Relaxed crystal structures

SrCaGe (Pnma), relaxed in PBE:
{"group": "Pnma", "cell": {"a": 8.149, "b": 4.968, "c": 9.194}, "sites": [["Sr", "4c", 0.022, 0.25, 0.1782], ["Ca", "4c", 0.1474, 0.25, 0.5732], ["Ge", "4c", 0.2671, 0.25, 0.8936]]}

BaAsBr (Pnma), relaxed in PBE:
{"group": "Pnma", "cell": {"a": 8.579, "b": 4.133, "c": 10.754}, "sites": [["Br", "4c", 0.0797, 0.25, 0.1462], ["As", "4c", 0.0806, 0.25, 0.536], ["Ba", "4c", 0.2253, 0.25, 0.8375]]}

BaAsCl (Pnma), relaxed in PBE:
{"group": "Pnma", "cell": {"a": 8.302, "b": 4.059, "c": 10.631}, "sites": [["Cl", "4c", 0.0787, 0.25, 0.1515], ["As", "4c", 0.0834, 0.25, 0.536], ["Ba", "4c", 0.2168, 0.25, 0.8359]]}

LaAsSe (Pnma), relaxed in PBE:
{"group": "Pnma", "cell": {"a": 18.235, "b": 4.068, "c": 4.187}, "sites": [["Se", "4c", 0.3145, 0.25, 0.734], ["As", "4c", 0.003, 0.25, 0.194], ["La", "4c", 0.1415, 0.25, 0.7316]]}
